Relaxed crystal structures

CaC4O4 (I41/amd), relaxed in r2SCAN:
{"group": "I4_1/amd", "origin": 2, "cell": {"a": 6.9, "c": 10.211}, "sites": [["Ca", "4a", 0, 0.75, 0.125], ["C", "8e", 0, 0.25, 0.1749], ["C", "8e", 0, 0.25, 0.3159], ["O", "16h", 0, 0.0901, 0.1162]]}

K4TeO4 (P-1), relaxed in r2SCAN:
{"group": "P-1", "cell": {"a": 6.469, "b": 6.583, "c": 9.649, "alpha": 88.02, "beta": 71.11, "gamma": 69.73}, "sites": [["K", "2i", -0.0132, 0.2986, 0.3897], ["K", "2i", 0.1928, 0.7861, 0.1986], ["K", "2i", 0.2283, 0.2492, -0.0032], ["K", "2i", 0.4508, 0.2384, 0.6001], ["Te", "2i", 0.4065, 0.7515, 0.7904], ["O", "2i", 0.2106, 0.5628, 0.8169], ["O", "2i", 0.2371, 0.9416, 0.6797], ["O", "2i", 0.339, 0.4544, 0.3578], ["O", "2i", 0.4014, 0.0542, 0.2197]]}

SrC4O4 (I4/mcm), relaxed in r2SCAN:
{"group": "I4/mcm", "cell": {"a": 6.072, "c": 12.102}, "sites": [["Sr", "4a", 0, 0, 0.25], ["C", "16l", 0.0849, 0.5849, 0.0605], ["O", "16l", 0.1856, 0.6856, 0.1357]]}
